Relaxed structures from a DFT study of a free-standing (010) film of 6 cation layers cut from monoclinic (P21/c) ZrO2; with 1 HF taken up on each face per 27 Å² cell

They can include metastable forms, forms that only their symmetry keeps from distorting, and reference structures, such as a clean host or a free molecule. Many lattices were held, and may come from another functional. Learned potentials proposed many of the starting structures, and made any amorphous part.

A film (2 F, 2 H, 24 O and 12 Zr atoms), relaxed in r2SCAN+rVV10:
40
Lattice="5.1297 0 0 0.84 5.2242 0 0 0 29.8" pbc="T T F"
H 1.444 3.972 6.983
F 3.245 2.438 7.139
O 3.089 5.096 7.303
O 0.783 3.364 7.361
Zr 1.688 1.534 8.221
Zr 4.172 3.826 8.476
O 4.973 1.682 9.047
O 2.727 2.764 9.663
O 2.326 0.172 9.758
O 5.453 4.355 10.085
Zr 3.925 1.118 10.743
Zr 2.067 4.149 11.19
O 0.515 0.855 11.801
O 3.232 2.528 12.206
O 3.665 5.14 12.358
O 0.933 3.47 12.762
Zr 1.68 1.526 13.378
Zr 4.313 3.721 13.808
O 5.035 1.755 14.408
O 2.315 0.115 14.879
O 2.735 2.727 14.921
O 5.455 4.367 15.392
Zr 3.893 1.109 15.992
Zr 2.1 4.138 16.422
O 0.513 0.858 17.038
O 3.246 2.528 17.442
O 3.652 5.141 17.594
O 0.935 3.468 17.998
Zr 1.647 1.538 18.609
Zr 4.345 3.731 19.057
O 5.034 1.744 19.715
O 2.746 2.785 20.042
O 2.308 0.153 20.137
O 5.393 4.295 20.753
Zr 3.752 1.215 21.324
Zr 2.108 4.147 21.579
O 0.363 0.753 22.439
O 2.669 2.485 22.497
F 3.665 5.052 22.66
H 1.025 1.36 22.817

A film (2 F, 2 H, 24 O and 12 Zr atoms), relaxed in r2SCAN+rVV10:
40
Lattice="5.1297 0 0 0.84 5.2242 0 0 0 29.9" pbc="T T F"
H 2.304 4.48 6.991
F 3.324 2.365 7.241
O 3.039 5.061 7.279
O 0.838 3.365 7.57
Zr 1.658 1.633 8.311
Zr 4.317 3.725 8.577
O 4.989 1.674 9.209
O 2.349 0.144 9.781
O 2.727 2.728 9.767
O 5.45 4.319 10.228
Zr 3.887 1.086 10.862
Zr 2.089 4.147 11.269
O 0.524 0.85 11.883
O 3.237 2.525 12.305
O 3.668 5.137 12.445
O 0.946 3.473 12.861
Zr 1.67 1.528 13.468
Zr 4.32 3.716 13.902
O 5.033 1.752 14.499
O 2.316 0.112 14.966
O 2.737 2.724 15.018
O 5.454 4.364 15.49
Zr 3.889 1.108 16.087
Zr 2.101 4.137 16.514
O 0.514 0.86 17.127
O 3.245 2.528 17.538
O 3.651 5.141 17.686
O 0.936 3.469 18.094
Zr 1.645 1.538 18.703
Zr 4.345 3.731 19.151
O 5.032 1.743 19.808
O 2.745 2.784 20.136
O 2.307 0.152 20.23
O 5.391 4.294 20.848
Zr 3.751 1.215 21.418
Zr 2.107 4.147 21.673
O 0.362 0.754 22.533
O 2.667 2.485 22.591
F 3.664 5.052 22.755
H 1.024 1.361 22.909
